Relaxed crystal structures

SiC7 (P-43m), relaxed in r2SCAN:
{"group": "P-43m", "cell": {"a": 3.799}, "sites": [["Si", "1a", 0, 0, 0], ["C", "3c", 0, 0.5, 0.5], ["C", "4e", 0.2666, 0.2666, 0.2666]]}

CrBeC2 (I-42d), relaxed in r2SCAN:
{"group": "I-42d", "cell": {"a": 4.292, "c": 8.487}, "sites": [["Be", "4a", 0, 0, 0], ["Cr", "4b", 0, 0, 0.5], ["C", "8d", 0.2599, 0.25, 0.125]]}

WBeC2 (I-42d), relaxed in r2SCAN:
{"group": "I-42d", "cell": {"a": 4.471, "c": 9.023}, "sites": [["Be", "4a", 0, 0, 0], ["W", "4b", 0, 0, 0.5], ["C", "8d", 0.2428, 0.25, 0.125]]}

BC2As (I-42d), relaxed in r2SCAN:
{"group": "I-42d", "cell": {"a": 4.168, "c": 8.331}, "sites": [["B", "4a", 0, 0, 0], ["As", "4b", 0, 0, 0.5], ["C", "8d", 0.2037, 0.25, 0.125]]}
